Relaxed structures: RaCd2Sb2

Films of RaCd2Sb2 were cut with (11-20) or (10-11) faces. Each has the bulk's composition, and bare surfaces. Indices refer to the conventional cell of the ordered crystal (P-3m1). The in-plane lattice was held at the bulk's, and all atoms relaxed.

The (11-20) surface of RaCd2Sb2 (P-3m1), 12.0 Å film, relaxed in HSE06:
25
Lattice="8.3535 0 0 0 8.3925 0 0 0 22.5996" pbc="T T F"
Sb 2.332 1.439 6.304
Sb 6.021 6.953 6.304
Ra 0 4.196 6.444
Cd 5.114 1.197 6.863
Cd 3.239 7.196 6.863
Ra 0 0 8.752
Cd 3.011 2.703 8.821
Cd 5.342 5.689 8.821
Sb 6.15 2.886 8.883
Sb 2.204 5.507 8.883
Sb 2.278 1.364 11.3
Cd 5.25 1.426 11.3
Ra 0 4.196 11.3
Cd 3.103 6.966 11.3
Sb 6.076 7.029 11.3
Sb 6.15 2.886 13.716
Sb 2.204 5.507 13.716
Ra 0 0 13.848
Cd 3.011 2.703 13.778
Cd 5.342 5.689 13.778
Cd 5.114 1.197 15.736
Cd 3.239 7.196 15.736
Ra 0 4.196 16.156
Sb 2.332 1.439 16.295
Sb 6.021 6.953 16.295

The (11-20) surface of RaCd2Sb2 (P-3m1), 12.0 Å film, relaxed in PBEsol:
25
Lattice="8.2026 0 0 0 8.3053 0 0 0 22.5996" pbc="T T F"
Sb 2.274 1.419 6.337
Sb 5.929 6.886 6.337
Ra 0 4.153 6.504
Cd 5.027 1.18 6.919
Cd 3.176 7.126 6.919
Ra 0 0 8.779
Cd 2.96 2.656 8.842
Cd 5.243 5.649 8.842
Sb 6.034 2.868 8.92
Sb 2.169 5.437 8.92
Sb 2.218 1.345 11.3
Cd 5.163 1.41 11.3
Ra 0 4.153 11.3
Cd 3.039 6.895 11.3
Sb 5.985 6.96 11.3
Sb 6.034 2.868 13.679
Sb 2.169 5.437 13.679
Ra 0 0 13.821
Cd 2.96 2.656 13.758
Cd 5.243 5.649 13.758
Cd 5.027 1.18 15.68
Cd 3.176 7.126 15.68
Ra 0 4.153 16.096
Sb 2.274 1.419 16.262
Sb 5.929 6.886 16.262

The (11-20) surface of RaCd2Sb2 (P-3m1), 12.0 Å film, relaxed in r2SCAN:
25
Lattice="8.3647 0 0 0 8.4028 0 0 0 22.5996" pbc="T T F"
Sb 2.336 1.437 6.3
Sb 6.029 6.966 6.3
Ra 0 4.201 6.426
Cd 5.112 1.191 6.88
Cd 3.253 7.211 6.88
Ra 0 0 8.752
Cd 3.014 2.703 8.818
Cd 5.351 5.7 8.818
Sb 6.149 2.891 8.881
Sb 2.216 5.511 8.881
Sb 2.289 1.362 11.3
Cd 5.259 1.432 11.3
Ra 0 4.201 11.3
Cd 3.105 6.971 11.3
Sb 6.076 7.041 11.3
Sb 6.149 2.891 13.718
Sb 2.216 5.511 13.718
Ra 0 0 13.847
Cd 3.014 2.703 13.782
Cd 5.351 5.7 13.782
Cd 5.112 1.191 15.72
Cd 3.253 7.211 15.72
Ra 0 4.201 16.173
Sb 2.336 1.437 16.3
Sb 6.029 6.966 16.3

The (10-11) surface of RaCd2Sb2 (P-3m1), 11.1 Å film, relaxed in HSE06:
15
Lattice="4.8454 0 0 -2.4227 9.3481 0 0 0 22.6193" pbc="T T F"
Cd 0 7.231 7.163
Sb 2.423 8.662 7.278
Ra 2.423 1.874 7.518
Sb 0 4.5 7.725
Cd 2.423 5.736 8.81
Cd 2.423 9.121 10.159
Sb 2.423 1.17 11.009
Ra 0 3.83 11.31
Sb 2.423 6.49 11.61
Cd 0 7.888 12.461
Cd 2.423 1.924 13.809
Sb 0 3.161 14.895
Ra 2.423 5.786 15.102
Sb 0 8.347 15.341
Cd 0 0.43 15.457

The (10-11) surface of RaCd2Sb2 (P-3m1), 11.1 Å film, relaxed in PBEsol:
15
Lattice="4.7951 0 0 -2.3975 9.1938 0 0 0 22.6193" pbc="T T F"
Cd 0 7.078 7.302
Sb 2.398 8.496 7.34
Ra 2.398 1.793 7.591
Sb 0 4.355 7.749
Cd 2.398 5.584 8.825
Cd 2.398 8.984 10.182
Sb 2.398 1.16 11.036
Ra 0 3.767 11.31
Sb 2.398 6.374 11.583
Cd 0 7.744 12.437
Cd 2.398 1.95 13.794
Sb 0 3.179 14.871
Ra 2.398 5.741 15.028
Cd 0 0.456 15.317
Sb 0 8.232 15.28

The (10-11) surface of RaCd2Sb2 (P-3m1), 11.1 Å film, relaxed in r2SCAN:
15
Lattice="4.8514 0 0 -2.4257 9.3605 0 0 0 22.6193" pbc="T T F"
Cd 0 7.236 7.226
Sb 2.426 8.662 7.287
Ra 2.426 1.864 7.513
Sb 0 4.494 7.713
Cd 2.426 5.719 8.807
Cd 2.426 9.138 10.162
Sb 2.426 1.167 11.022
Ra 0 3.835 11.31
Sb 2.426 6.504 11.597
Cd 0 7.893 12.457
Cd 2.426 1.952 13.812
Sb 0 3.176 14.906
Ra 2.426 5.806 15.106
Sb 0 8.369 15.332
Cd 0 0.435 15.393
